Crystal record: Li3TlTeSe2 (P4/mmm)

This crystal was derived from Li3TlTe3 (Pm-3m; itself a randomly generated crystal) by replacing 66.7% of the Te by Se in an ordered pattern.

VASP relaxed the cell in PBEsol, with PBE PAW potentials (Li_sv, Se, Te, Tl_d), a 520 eV cutoff, Gaussian smearing of 0.1 eV. A copy was also relaxed with the machine-learned potential PET-MAD-S 1.6 and PBE (GPAW).

Computing times, on virtual CPUs of a shared server
Method | k-points | One run
PBEsol (VASP) | 6×6×6 | not given
PBE (GPAW) | 6×6×6 | 3.1 min on 2 CPUs
PET-MAD-S 1.6 | n/a | under 1 s on 1 CPU
One run is the wall time to compute the 7-atom cell from scratch, at fixed geometry with those k-points, plus any analysis of its bands, orbitals and charges, which differs between methods.

A machine-learned potential finds that this structure, once disturbed, distorts and gains at least 138 meV per atom. The density of states is a broadened average over interpolated bands, and can be 20% or more from the value at the Fermi level itself. PBEsol: This metal's shear constants change too much with the k-mesh or smearing to give.

The crystal is tetragonal (P4/mmm). Its primitive cell in POSCAR format:
Li3TlTeSe2
1.0
5.5828 0 0
0 5.8184 0
0 0 5.5828
Li Se Te Tl
3 2 1 1
Direct
0 0.5 0
0.5 0 0
0 0 0.5
0.5 0.5 0
0 0.5 0.5
0.5 0 0.5
0.5 0.5 0.5

Formation energy (eV/atom): PBEsol gives −0.606, PET-MAD-S 1.6 gives −0.744, PBE gives −0.614
Volume per atom (Å³): PBEsol gives 25.91, PET-MAD-S 1.6 gives 26.67, PBE gives 27.05
Bulk modulus (GPa): PBEsol gives 36, PET-MAD-S 1.6 gives 33
Density of states within 0.4 eV of E_F (states/eV per atom): PBEsol gives 0.29, PBE gives 0.30

It has no band gap in PBEsol, and the states at the Fermi level are mainly Se p and Te p.

At 0 K, PET-MAD-S 1.6 finds it unstable, with imaginary vibration at the zone centre (down to 119i cm⁻¹).